Relaxed structures: Fm-3m Pt(111) on P63/mmc Sr(0001)

7 cells of Pt(111) on 3 of Sr(0001), with [2-31] along [1-100]; the film is strained by +0.6% and +0.6% in the plane and −0.6% along its normal. The learned potential PET-MAD placed the film on the substrate, for up to three pairs of terminations. DFT then relaxed up to 6 Å on each side of the interface, with the rest of the substrate held and the rest of the film rigid, and the same atoms of each slab alone.

The interface (Pt42Sr12), relaxed in r2SCAN+rVV10:
54
Lattice="0 7.4053 0 -6.4132 -3.7027 0 0 0 38.4" pbc="T T F"
Sr -6.404 -1.231 6.966
Sr -4.266 2.471 6.966
Sr -2.129 6.174 6.966
Sr -4.267 -2.46 10.415
Sr -6.405 1.243 10.415
Sr -2.13 1.243 10.415
Sr -6.412 -1.235 13.925
Sr -4.273 2.471 13.921
Sr -2.13 6.173 13.93
Sr -4.217 4.969 17.644
Sr -6.37 1.148 17.657
Sr -2.209 1.29 17.651
Pt -4.425 0.017 19.967
Pt -3.553 2.69 20.009
Pt -0.79 3.151 20.038
Pt -2.547 5.308 20.068
Pt -5.385 -2.627 20.214
Pt -1.681 0.522 20.272
Pt -6.261 2.164 20.259
Pt -4.114 -1.546 22.408
Pt -5.964 0.511 22.416
Pt -3.264 1.089 22.418
Pt -2.305 3.712 22.384
Pt -0.487 1.614 22.486
Pt -5.032 3.213 22.48
Pt -1.389 6.339 22.506
Pt -5.657 -1.041 24.684
Pt -2.922 -0.503 24.69
Pt -0.167 0.019 24.725
Pt -4.757 1.603 24.686
Pt -2.017 2.136 24.689
Pt -3.819 4.263 24.688
Pt -1.08 4.756 24.695
Pt -5.367 -2.629 26.917
Pt -4.451 0.016 26.917
Pt -1.703 0.545 26.917
Pt -6.284 2.132 26.917
Pt -3.535 2.661 26.917
Pt -0.787 3.19 26.917
Pt -2.619 5.306 26.917
Pt -4.148 -1.572 29.15
Pt -5.981 0.544 29.15
Pt -3.232 1.073 29.15
Pt -0.483 1.602 29.15
Pt -5.064 3.189 29.15
Pt -2.316 3.718 29.15
Pt -1.4 6.362 29.15
Pt -5.68 -1.043 31.423
Pt -2.932 -0.514 31.423
Pt -0.183 0.015 31.423
Pt -4.764 1.602 31.423
Pt -2.015 2.131 31.423
Pt -3.848 4.247 31.423
Pt -1.099 4.776 31.423

The strained slab of Fm-3m Pt(111) alone (Pt42), relaxed in r2SCAN+rVV10:
42
Lattice="0 7.4053 0 -6.4132 -3.7027 0 0 0 25.6" pbc="T T F"
Pt -5.353 -2.626 7.178
Pt -4.436 0.019 7.178
Pt -1.688 0.548 7.178
Pt -6.269 2.134 7.178
Pt -3.52 2.663 7.178
Pt -0.772 3.192 7.178
Pt -2.604 5.308 7.178
Pt -4.13 -1.571 9.451
Pt -5.963 0.544 9.451
Pt -3.214 1.073 9.451
Pt -0.466 1.602 9.451
Pt -5.047 3.189 9.451
Pt -2.298 3.718 9.451
Pt -1.382 6.363 9.451
Pt -5.657 -1.043 11.684
Pt -2.908 -0.514 11.684
Pt -0.16 0.015 11.684
Pt -4.74 1.602 11.684
Pt -1.992 2.131 11.684
Pt -3.824 4.247 11.684
Pt -1.076 4.776 11.684
Pt -5.349 -2.63 13.916
Pt -4.433 0.015 13.916
Pt -1.685 0.544 13.916
Pt -6.265 2.131 13.916
Pt -3.517 2.66 13.916
Pt -0.768 3.189 13.916
Pt -2.601 5.305 13.916
Pt -4.13 -1.573 16.149
Pt -5.962 0.543 16.149
Pt -3.214 1.072 16.149
Pt -0.465 1.601 16.149
Pt -5.046 3.188 16.149
Pt -2.297 3.717 16.149
Pt -1.381 6.362 16.149
Pt -5.662 -1.044 18.422
Pt -2.913 -0.515 18.422
Pt -0.165 0.014 18.422
Pt -4.746 1.601 18.422
Pt -1.997 2.13 18.422
Pt -3.83 4.246 18.422
Pt -1.081 4.775 18.422
